Relaxed structures from a DFT study of the reaction Br* + H* → HBr(g) (recombinative desorption) at two top atoms that surface each other across a trough (Si-Br and Si-H) on otherwise H-covered Si(110)

They can include metastable forms and reference structures, such as a clean host or a free molecule. Learned potentials proposed many of the starting structures, and made any amorphous part.

A slab (BrH23Si60), relaxed in r2SCAN+rVV10 with the first 24 atoms held:
84
Lattice="11.5311 0 0 0 10.8716 0 0 0 22.5" pbc="T T F"
H 0 0.499 6
H 3.844 0.499 6
H 7.687 0.499 6
H 1.922 3.578 6
H 5.766 3.578 6
H 9.609 3.578 6
H 0 5.934 6
H 3.844 5.934 6
H 7.687 5.934 6
H 1.922 9.014 6
H 5.766 9.014 6
H 9.609 9.014 6
Si 0 1.359 7.217
Si 3.844 1.359 7.217
Si 7.687 1.359 7.217
Si 1.922 2.718 7.217
Si 5.766 2.718 7.217
Si 9.609 2.718 7.217
Si 0 6.795 7.217
Si 3.844 6.795 7.217
Si 7.687 6.795 7.217
Si 1.922 8.154 7.217
Si 5.766 8.154 7.217
Si 9.609 8.154 7.217
Si 0 0 9.129
Si 3.845 0 9.129
Si 7.686 0 9.129
Si 1.923 4.079 9.128
Si 5.765 4.078 9.133
Si 9.607 4.079 9.128
Si 0 5.432 9.127
Si 3.844 5.436 9.131
Si 7.687 5.436 9.131
Si 1.922 9.514 9.129
Si 5.765 9.512 9.131
Si 9.608 9.513 9.129
Si -0.001 1.37 11.041
Si 3.844 1.363 11.045
Si 7.686 1.363 11.045
Si 1.923 2.724 11.049
Si 9.606 2.724 11.049
Si -0.001 6.788 11.045
Si 1.919 8.147 11.042
Si 5.765 8.148 11.049
Si 9.611 8.147 11.042
Si 5.765 2.723 11.059
Si 3.843 6.79 11.055
Si 7.686 6.79 11.054
Si 1.91 9.518 12.949
Si 9.619 9.517 12.949
Si 3.84 10.857 12.948
Si 7.689 10.857 12.948
Si -0.001 0.015 12.956
Si 1.922 4.077 12.974
Si 5.765 4.089 12.989
Si 9.608 4.077 12.974
Si -0.001 5.437 12.973
Si 3.838 5.443 12.988
Si 7.692 5.443 12.988
Si 5.765 9.503 12.968
Si 5.765 2.642 14.848
Si 3.826 1.336 14.864
Si 7.703 1.336 14.865
Si 11.53 1.367 14.878
Si 1.923 2.707 14.883
Si 9.606 2.707 14.883
Si -0.001 6.818 14.874
Si 3.826 6.829 14.889
Si 7.703 6.828 14.889
Si 5.765 8.149 14.891
Si 1.911 8.172 14.865
Si 9.618 8.172 14.865
H 3.851 0.472 16.082
H 7.68 0.472 16.083
H 11.529 0.484 16.084
H 1.936 3.573 16.1
H 9.593 3.573 16.1
H 0 5.952 16.093
H 3.773 5.979 16.112
H 7.756 5.977 16.111
H 5.765 9.039 16.093
H 1.902 9.053 16.073
H 9.627 9.053 16.073
Br 5.764 3.785 16.799
